Relaxed structures: BeTl2GeTe4

In BeTl2GeTe4, every Ge atom was replaced by Si, Ti, Sn or Pb. Each began in the structure of BeTl2GeTe4, and the atoms and the lattice relaxed within its symmetry.

BeTl2SiTe4 (Fmm2), relaxed in PBEsol (GPAW):
{"group": "Fmm2", "cell": {"a": 11.717, "b": 11.761, "c": 19.381}, "sites": [["Be", "4a", 0, 0, 0.3321], ["Be", "4a", 0, 0, 0.8405], ["Be", "4a", 0, 0, 0.9938], ["Si", "4a", 0, 0, 0.1643], ["Si", "4a", 0, 0, 0.496], ["Si", "4a", 0, 0, 0.6722], ["Te", "8c", 0, 0.1624, 0.0786], ["Te", "8c", 0, 0.1635, 0.7555], ["Te", "8c", 0, 0.1649, 0.4135], ["Te", "8d", 0.1636, 0, 0.2507], ["Te", "8d", 0.1654, 0, 0.5836], ["Te", "8d", 0.1674, 0, 0.9173], ["Tl", "8b", 0.25, 0.25, 0.1681], ["Tl", "8b", 0.25, 0.25, 0.3347], ["Tl", "8b", 0.25, 0.25, 0.4986]]}

BeTl2TiTe4 (Fmm2), unstable to distortion according to a learned potential, relaxed in PBEsol (GPAW):
{"group": "Fmm2", "cell": {"a": 11.734, "b": 11.879, "c": 19.522}, "sites": [["Be", "4a", 0, 0, 0.0017], ["Be", "4a", 0, 0, 0.3318], ["Be", "4a", 0, 0, 0.8345], ["Te", "8c", 0, 0.1665, 0.0812], ["Te", "8c", 0, 0.1677, 0.7552], ["Te", "8c", 0, 0.1688, 0.4091], ["Te", "8d", 0.1585, 0, 0.9177], ["Te", "8d", 0.169, 0, 0.2551], ["Te", "8d", 0.1696, 0, 0.5823], ["Ti", "4a", 0, 0, 0.1675], ["Ti", "4a", 0, 0, 0.491], ["Ti", "4a", 0, 0, 0.6725], ["Tl", "8b", 0.25, 0.25, 0.1672], ["Tl", "8b", 0.25, 0.25, 0.3348], ["Tl", "8b", 0.25, 0.25, 0.4978]]}

BeTl2SnTe4 (Fmm2), relaxed in PBEsol (GPAW):
{"group": "Fmm2", "cell": {"a": 11.746, "b": 11.786, "c": 20.2}, "sites": [["Be", "4a", 0, 0, 0.3313], ["Be", "4a", 0, 0, 0.8418], ["Be", "4a", 0, 0, 0.9926], ["Sn", "4a", 0, 0, 0.1646], ["Sn", "4a", 0, 0, 0.4953], ["Sn", "4a", 0, 0, 0.6724], ["Te", "8c", 0, 0.171, 0.0702], ["Te", "8c", 0, 0.172, 0.7645], ["Te", "8c", 0, 0.1731, 0.404], ["Te", "8d", 0.1656, 0, 0.9174], ["Te", "8d", 0.1729, 0, 0.2584], ["Te", "8d", 0.1869, 0, 0.5836], ["Tl", "8b", 0.25, 0.25, 0.1705], ["Tl", "8b", 0.25, 0.25, 0.3361], ["Tl", "8b", 0.25, 0.25, 0.4963]]}

BeTl2PbTe4 (Fmm2), unstable to distortion according to a learned potential, relaxed in PBEsol (GPAW):
{"group": "Fmm2", "cell": {"a": 11.584, "b": 11.767, "c": 20.696}, "sites": [["Be", "4a", 0, 0, 0.0082], ["Be", "4a", 0, 0, 0.1595], ["Be", "4a", 0, 0, 0.6694], ["Pb", "4a", 0, 0, 0.3293], ["Pb", "4a", 0, 0, 0.5033], ["Pb", "4a", 0, 0, 0.8355], ["Te", "8c", 0, 0.1641, 0.0845], ["Te", "8c", 0, 0.1755, 0.7378], ["Te", "8c", 0, 0.1995, 0.416], ["Te", "8d", 0.1754, 0, 0.9355], ["Te", "8d", 0.177, 0, 0.2302], ["Te", "8d", 0.1781, 0, 0.6016], ["Tl", "8b", 0.25, 0.25, 0.0029], ["Tl", "8b", 0.25, 0.25, 0.162], ["Tl", "8b", 0.25, 0.25, 0.3268]]}

BeTl2PbTe4 (Fmm2), held on the lattice of BeTl2GeTe4, relaxed in r2SCAN (VASP):
{"group": "Fmm2", "cell": {"a": 12.038, "b": 12.126, "c": 19.958}, "sites": [["Be", "4a", 0, 0, 0.3305], ["Be", "4a", 0, 0, 0.8441], ["Be", "4a", 0, 0, 0.9907], ["Pb", "4a", 0, 0, 0.164], ["Pb", "4a", 0, 0, 0.4958], ["Pb", "4a", 0, 0, 0.6729], ["Te", "8c", 0, 0.1717, 0.0655], ["Te", "8c", 0, 0.1721, 0.7697], ["Te", "8c", 0, 0.1729, 0.3997], ["Te", "8d", 0.1646, 0, 0.9173], ["Te", "8d", 0.1738, 0, 0.2615], ["Te", "8d", 0.1941, 0, 0.5844], ["Tl", "8b", 0.25, 0.25, 0.1701], ["Tl", "8b", 0.25, 0.25, 0.3359], ["Tl", "8b", 0.25, 0.25, 0.4968]]}

BeTl2PbTe4 (Fmm2), held on the lattice of BeTl2GeTe4, relaxed in PBEsol (GPAW):
{"group": "Fmm2", "cell": {"a": 11.642, "b": 11.706, "c": 19.641}, "sites": [["Be", "4a", 0, 0, 0.3329], ["Be", "4a", 0, 0, 0.8404], ["Be", "4a", 0, 0, 0.9916], ["Pb", "4a", 0, 0, 0.1662], ["Pb", "4a", 0, 0, 0.4981], ["Pb", "4a", 0, 0, 0.6697], ["Te", "8c", 0, 0.1771, 0.0649], ["Te", "8c", 0, 0.1785, 0.7674], ["Te", "8c", 0, 0.1798, 0.4014], ["Te", "8d", 0.1685, 0, 0.9156], ["Te", "8d", 0.1805, 0, 0.2649], ["Te", "8d", 0.2064, 0, 0.5841], ["Tl", "8b", 0.25, 0.25, 0.1699], ["Tl", "8b", 0.25, 0.25, 0.3357], ["Tl", "8b", 0.25, 0.25, 0.4966]]}
